Relaxed structures from a DFT study of these cases:
- solid Nb(C5H15N2Si)2(NHtBu)(NtBu) (C5H15N2Si has SMILES CN(C)[N-][Si](C)(C)C); molecular crystal, 4 formula units per primitive cell, an ordered model of a disordered crystal
- gaseous Nb(C5H15N2Si)2(NHtBu)(NtBu) (C5H15N2Si has SMILES CN(C)[N-][Si](C)(C)C); 4 formula units per primitive cell, an ordered model of a disordered crystal

They can include metastable forms, forms that only their symmetry keeps from distorting, and reference structures, such as a clean host or a free molecule. Many lattices were held, and may come from another functional.

The crystal (NbSi2C18H49N6), relaxed in rev-vdW-DF2 with the lattice free:
{"group": "P2_1/c", "cell": {"a": 8.925, "b": 29.86, "c": 12.068, "beta": 121.22}, "sites": [["C", "4e", 0.0374, 0.0575, 0.0168], ["C", "4e", 0.0685, 0.1508, 0.3215], ["C", "4e", 0.0791, 0.5564, 0.251], ["C", "4e", 0.1241, 0.7312, 0.5084], ["C", "4e", 0.1533, 0.6177, 0.9726], ["C", "4e", 0.1653, 0.1319, 0.0573], ["C", "4e", 0.1691, 0.7307, 0.7253], ["C", "4e", 0.2245, 0.5492, 0.8889], ["C", "4e", 0.2521, 0.6001, 0.9085], ["C", "4e", 0.2691, 0.1897, 0.7532], ["C", "4e", 0.2854, 0.053, 0.6214], ["C", "4e", 0.3308, 0.6378, 0.3528], ["C", "4e", 0.3454, 0.062, 0.8482], ["C", "4e", 0.3641, 0.233, 0.566], ["C", "4e", 0.4292, 0.0532, 0.7661], ["C", "4e", 0.4477, 0.6104, 0.9972], ["C", "4e", 0.4694, 0.2202, 0.3171], ["C", "4e", 0.481, 0.5069, 0.6966], ["H", "4e", 0.0119, 0.6108, 0.9111], ["H", "4e", 0.0183, 0.2355, 0.036], ["H", "4e", 0.0276, 0.7358, 0.685], ["H", "4e", 0.0537, 0.6292, 0.7434], ["H", "4e", 0.0537, 0.0439, 0.2815], ["H", "4e", 0.0548, 0.1515, 0.4074], ["H", "4e", 0.0645, 0.1857, 0.29], ["H", "4e", 0.0838, 0.5414, 0.8268], ["H", "4e", 0.0868, 0.5396, 0.5187], ["H", "4e", 0.0928, 0.0484, 0.9567], ["H", "4e", 0.0972, 0.5537, 0.1673], ["H", "4e", 0.1314, 0.0477, 0.1185], ["H", "4e", 0.1335, 0.1677, 0.0452], ["H", "4e", 0.1406, 0.2066, 0.7036], ["H", "4e", 0.1488, 0.7116, 0.4424], ["H", "4e", 0.1715, 0.6541, 0.9884], ["H", "4e", 0.174, 0.5338, 0.3276], ["H", "4e", 0.1798, 0.0292, 0.602], ["H", "4e", 0.1836, 0.7352, 0.0233], ["H", "4e", 0.1995, 0.1372, 0.353], ["H", "4e", 0.2008, 0.6012, 0.0669], ["H", "4e", 0.2218, 0.7101, 0.8133], ["H", "4e", 0.2278, 0.0866, 0.5905], ["H", "4e", 0.2312, 0.1232, 0.0042], ["H", "4e", 0.2334, 0.736, 0.2484], ["H", "4e", 0.2358, 0.25, 0.0142], ["H", "4e", 0.2404, 0.0376, 0.825], ["H", "4e", 0.2533, 0.1566, 0.7081], ["H", "4e", 0.2559, 0.1245, 0.1614], ["H", "4e", 0.275, 0.5315, 0.9819], ["H", "4e", 0.2889, 0.096, 0.8295], ["H", "4e", 0.2926, 0.5364, 0.841], ["H", "4e", 0.3091, 0.1844, 0.8554], ["H", "4e", 0.3403, 0.0433, 0.5615], ["H", "4e", 0.3408, 0.2036, 0.2773], ["H", "4e", 0.3432, 0.6386, 0.2665], ["H", "4e", 0.3515, 0.2015, 0.5149], ["H", "4e", 0.3524, 0.6719, 0.393], ["H", "4e", 0.379, 0.5063, 0.5928], ["H", "4e", 0.419, 0.0004, 0.2533], ["H", "4e", 0.4235, 0.5199, 0.2849], ["H", "4e", 0.4363, 0.6166, 0.4265], ["H", "4e", 0.4449, 0.0592, 0.9521], ["H", "4e", 0.4494, 0.6983, 0.2046], ["H", "4e", 0.458, 0.2453, 0.0577], ["H", "4e", 0.4673, 0.6464, 0.0191], ["H", "4e", 0.4705, 0.7217, 0.0773], ["H", "4e", 0.4805, 0.1009, 0.5507], ["H", "4e", 0.4972, 0.0918, 0.4105], ["N", "4e", 0.0028, 0.1059, 0.0053], ["N", "4e", 0.1161, 0.621, 0.457], ["N", "4e", 0.1851, 0.6231, 0.7835], ["N", "4e", 0.1941, 0.7065, 0.6304], ["N", "4e", 0.3706, 0.6905, 0.6805], ["N", "4e", 0.4419, 0.5873, 0.7081], ["Nb", "4e", 0.2684, 0.6281, 0.6547], ["Si", "4e", 0.1101, 0.6159, 0.3113], ["Si", "4e", 0.4384, 0.2229, 0.741]]}

A free molecule (18 C, 49 H, 6 N, 1 Nb and 2 Si atoms), relaxed in rev-vdW-DF2:
76
pbc="F F F"
H 0.378 -1.248 2.713
H 3.996 0.735 -0.507
H 4.193 1.899 -1.848
H 3.293 0.377 -2.106
H 1.585 3.491 0.378
H 2.962 2.526 0.979
H 3.208 3.715 -0.332
H 0.608 3.045 -1.907
H 1.31 1.793 -2.963
H 2.221 3.296 -2.635
H 2.86 -1.304 0.018
H 2.453 -2.971 0.508
H 4.028 -2.265 0.973
H 3.062 0.512 1.86
H 4.169 -0.531 2.806
H 2.669 0.097 3.55
H 1.908 -2.25 4.13
H 1.792 -3.495 2.852
H 3.391 -2.922 3.406
H -1.503 -4.037 -0.256
H -1.885 -3.477 1.403
H -0.209 -3.328 0.794
H -3.115 -0.689 -0.62
H -3.584 -1.94 0.57
H -3.283 -2.409 -1.129
H -3.059 0.944 3.112
H -1.8 -0.183 3.715
H -2.7 -0.571 2.212
H 0.145 2.496 2.096
H -0.076 1.593 3.626
H -1.338 2.754 3.087
H 1.418 -0.517 -3.096
H -0.177 -0.115 -3.777
H 0.831 -1.372 -4.549
H 1.909 -3.297 -1.811
H 1.238 -4.098 -3.253
H 0.582 -4.471 -1.643
H -2.254 -3.765 -2.786
H -1.494 -3.354 -4.335
H -2.544 -2.167 -3.524
H -4.757 1.691 0.718
H -4.819 3.427 0.324
H -4.153 2.898 1.881
H -1.616 4.522 1.299
H -2.227 4.993 -0.301
H -0.638 4.205 -0.155
H -3.266 1.272 -2.001
H -1.639 1.951 -2.236
H -3.072 3.006 -2.362
N 1.275 0.922 -0.388
N 0.919 -1.154 1.848
N -0.644 -1.449 -0.986
N -1.606 1.192 0.656
C 3.499 1.181 -1.382
C 2.508 2.969 0.079
C 1.544 2.544 -2.195
C 2.958 -2.046 0.825
C 3.11 -0.287 2.615
C 2.357 -2.611 3.188
C 2.191 1.879 -0.964
C 2.322 -1.512 2.116
C -1.269 -3.273 0.512
C -2.963 -1.732 -0.316
C -2.263 0.238 2.808
C -0.593 2.01 2.747
C 0.526 -0.94 -3.581
C 0.979 -3.661 -2.274
C -1.784 -2.946 -3.352
C -4.213 2.644 0.809
C -1.665 4.215 0.243
C -2.635 2.156 -1.813
N -1.553 -1.917 0.035
N -1.234 0.913 2.007
Si -0.252 -2.251 -2.496
Si -2.504 2.539 0.019
Nb -0.015 -0.084 0.369

A free molecule (18 C, 49 H, 6 N, 1 Nb and 2 Si atoms), relaxed in rev-vdW-DF2:
76
pbc="F F F"
H -1.824 0.817 -2.366
H -2.503 -3.198 0.783
H -2.128 -3.801 2.421
H -0.845 -3.714 1.182
H -3.45 -1.055 1.754
H -3.11 -1.66 3.402
H -2.474 -0.074 2.881
H -0.129 -0.798 3.499
H 0.576 -2.276 2.795
H -0.726 -2.403 4.014
H -2.052 -3.347 -2.629
H -1.189 -2.631 -1.236
H -0.543 -2.419 -2.884
H -4.2 -0.386 -1.771
H -3.374 -1.423 -0.578
H -4.203 -2.16 -1.985
H -3.176 -0.023 -4.06
H -1.667 -0.868 -4.509
H -3.193 -1.782 -4.339
H 0.774 -0.21 -3.375
H 2.566 -0.014 -3.509
H 1.481 1.405 -3.669
H 2.646 1.775 -0.22
H 2.664 2.519 -1.848
H 3.731 1.126 -1.506
H -0.615 4.35 -0.706
H -1.311 3.355 -2.026
H 0.403 3.131 -1.551
H -2.567 1.739 1.045
H -3.072 2.496 -0.495
H -2.406 3.52 0.823
H 4.451 -1.119 -2.42
H 3.288 -2.352 -2.974
H 4.614 -2.799 -1.875
H 4.469 -0.245 0.598
H 4.651 -1.954 1.056
H 3.319 -0.985 1.735
H 1.247 -3.104 0.729
H 2.641 -4.061 0.157
H 1.303 -3.66 -0.958
H -0.508 3.078 4.475
H -1.194 1.606 3.748
H -1.794 3.209 3.257
H 1.72 0.671 2.847
H 2.222 2.07 3.83
H 2.816 1.893 2.16
H 0.006 5.109 1.606
H 1.657 4.627 1.142
H 1.267 4.975 2.845
N -0.888 -1.002 0.921
N -1.481 -0.05 -1.943
N 1.542 -0.516 -0.912
N 0.017 1.927 0.709
C -1.74 -3.21 1.575
C -2.69 -1.101 2.549
C -0.358 -1.818 3.155
C -1.469 -2.476 -2.288
C -3.598 -1.301 -1.648
C -2.598 -0.953 -3.925
C -1.406 -1.774 2.025
C -2.281 -1.183 -2.439
C 1.626 0.443 -3.149
C 2.738 1.57 -1.294
C -0.604 3.351 -1.181
C -2.338 2.533 0.325
C 3.881 -2.01 -2.112
C 3.913 -1.168 0.825
C 1.916 -3.281 -0.126
C -0.891 2.644 3.536
C 1.941 1.75 2.813
C 0.883 4.519 1.918
N 1.645 0.687 -1.703
N -0.994 2.305 -0.227
Si 2.798 -1.699 -0.599
Si 0.445 2.706 2.206
Nb -0.262 0.157 -0.308
